Relaxed surfaces of Co2FeSn (Fm-3m)

Miller indices refer to the conventional cell with roughly a = 6.0 Å. A slab's termination, or an adsorbate's site, needn't be the most stable one. Unless it was free, the lattice is the bulk crystal's, which may come from another functional.

A (110) slab (10 Co, 5 Fe and 5 Sn atoms, net moment 30.1 μB), relaxed in r2SCAN:
20
Lattice="4.2152 0 0 0 5.9612 0 0 0 22.7104" pbc="T T F"
Sn 0 2.981 6.863
Co 2.108 1.462 7.23
Co 2.108 4.499 7.23
Fe 0 0 7.292
Co 0 1.53 9.218
Fe 2.108 2.981 9.21
Co 0 4.431 9.218
Sn 2.108 0 9.294
Fe 0 0 11.355
Co 2.108 1.5 11.355
Sn 0 2.981 11.355
Co 2.108 4.461 11.355
Sn 2.108 0 13.416
Co 0 1.53 13.493
Fe 2.108 2.981 13.501
Co 0 4.431 13.493
Fe 0 0 15.418
Co 2.108 1.462 15.481
Co 2.108 4.499 15.481
Sn 0 2.981 15.847

A (110) slab with O added as an adsorbate (20 Co, 10 Fe, 1 O and 10 Sn atoms, net moment 60.2 μB), relaxed in r2SCAN with the first 24 atoms held:
41
Lattice="4.2152 5.9612 0 -4.2152 5.9612 0 0 0 22.7104" pbc="T T F"
Sn 0 2.981 5.613
Sn 0 8.942 5.613
Fe 0 0 6.042
Co -2.108 4.499 5.98
Co 2.108 4.499 5.98
Fe 0 5.961 6.042
Co -2.108 7.423 5.98
Co 2.108 7.423 5.98
Co 0 1.53 7.968
Fe -2.108 2.981 7.96
Fe 2.108 2.981 7.96
Co 0 4.431 7.968
Sn -2.108 5.961 8.044
Sn 2.108 5.961 8.044
Co 0 7.491 7.968
Co 0 10.393 7.968
Fe 0 0 10.105
Sn 0 2.981 10.105
Co -2.108 4.461 10.105
Co 2.108 4.461 10.105
Fe 0 5.961 10.105
Co -2.108 7.461 10.105
Co 2.108 7.461 10.105
Sn 0 8.942 10.105
Sn -2.105 5.961 12.147
Co 0.001 4.445 12.237
Sn 2.137 5.961 12.157
Co 0.001 7.477 12.237
Co 0.013 1.53 12.258
Fe -2.101 2.999 12.26
Fe -2.101 8.923 12.26
Co 0.013 10.392 12.258
Co 2.113 4.475 14.198
Fe 0.097 5.961 14.163
Co 2.113 7.448 14.198
Co -2.142 4.52 14.281
Fe 4.095 5.961 14.285
Co -2.142 7.402 14.281
Sn -0.029 3.047 14.574
Sn -0.029 8.875 14.574
O -2.717 5.961 15.332

A (110) slab (20 Co, 10 Fe and 10 Sn atoms, net moment 59.8 μB), relaxed in r2SCAN with the first 24 atoms held:
40
Lattice="4.2152 5.9612 0 -4.2152 5.9612 0 0 0 22.7104" pbc="T T F"
Sn 0 2.981 5.613
Sn 0 8.942 5.613
Fe 0 0 6.042
Co -2.108 4.499 5.98
Co 2.108 4.499 5.98
Fe 0 5.961 6.042
Co -2.108 7.423 5.98
Co 2.108 7.423 5.98
Co 0 1.53 7.968
Fe -2.108 2.981 7.96
Fe 2.108 2.981 7.96
Co 0 4.431 7.968
Sn -2.108 5.961 8.044
Sn 2.108 5.961 8.044
Co 0 7.491 7.968
Co 0 10.393 7.968
Fe 0 0 10.105
Sn 0 2.981 10.105
Co -2.108 4.461 10.105
Co 2.108 4.461 10.105
Fe 0 5.961 10.105
Co -2.108 7.461 10.105
Co 2.108 7.461 10.105
Sn 0 8.942 10.105
Co 0 1.531 12.243
Co 0 4.43 12.242
Sn -2.108 5.961 12.166
Sn 2.107 5.961 12.165
Co 0 7.493 12.242
Co 0 10.391 12.243
Fe -2.109 2.982 12.259
Fe 2.107 2.98 12.259
Fe -0.001 0 14.169
Co -2.109 4.5 14.231
Co 2.107 4.501 14.23
Fe 0.002 5.961 14.167
Co -2.109 7.422 14.231
Co 2.107 7.421 14.23
Sn -0.001 2.981 14.606
Sn -0.001 8.942 14.606
